Relaxed crystal structures

Ba2YBiO6 (Fm-3m), relaxed in r2SCAN:
{"group": "Fm-3m", "cell": {"a": 8.604}, "sites": [["Ba", "8c", 0.25, 0.25, 0.25], ["Y", "4a", 0, 0, 0], ["Bi", "4b", 0.5, 0.5, 0.5], ["O", "24e", 0.2572, 0, 0]]}

Ba2PbHfO6 (Fm-3m), relaxed in r2SCAN:
{"group": "Fm-3m", "cell": {"a": 8.455}, "sites": [["Ba", "8c", 0.25, 0.25, 0.25], ["Hf", "4a", 0, 0, 0], ["Pb", "4b", 0.5, 0.5, 0.5], ["O", "24e", 0.2448, 0, 0]]}

TlBa2TaO6 (C2/m), relaxed in r2SCAN:
{"group": "C2/m", "cell": {"a": 10.306, "b": 5.951, "c": 5.981, "beta": 125.39}, "sites": [["Ba", "4i", 0.2499, 0, 0.7486], ["Tl", "2a", 0, 0, 0], ["Ta", "2d", 0, 0.5, 0.5], ["O", "4i", 0.2654, 0, 0.2238], ["O", "8j", 0.0216, 0.2647, 0.2879]]}

TlBa2TaO6 (I4/m), relaxed in r2SCAN:
{"group": "I4/m", "cell": {"a": 5.937, "c": 8.48}, "sites": [["Ba", "4d", 0, 0.5, 0.25], ["Tl", "2a", 0, 0, 0], ["Ta", "2b", 0, 0, 0.5], ["O", "4e", 0, 0, 0.2657], ["O", "8h", 0.2344, 0.2964, 0]]}

TlBa2PaO6 (C2/m), relaxed in r2SCAN:
{"group": "C2/m", "cell": {"a": 10.702, "b": 6.157, "c": 6.222, "beta": 125.69}, "sites": [["Ba", "4i", 0.2511, 0, 0.7439], ["Tl", "2a", 0, 0, 0], ["Pa", "2d", 0, 0.5, 0.5], ["O", "4i", 0.2566, 0, 0.1822], ["O", "8j", 0.0407, 0.2555, 0.297]]}

TlBa2NbO6 (I4/m), relaxed in r2SCAN:
{"group": "I4/m", "cell": {"a": 5.939, "c": 8.479}, "sites": [["Ba", "4d", 0, 0.5, 0.25], ["Tl", "2a", 0, 0, 0], ["Nb", "2b", 0, 0, 0.5], ["O", "4e", 0, 0, 0.2655], ["O", "8h", 0.2344, 0.2962, 0]]}
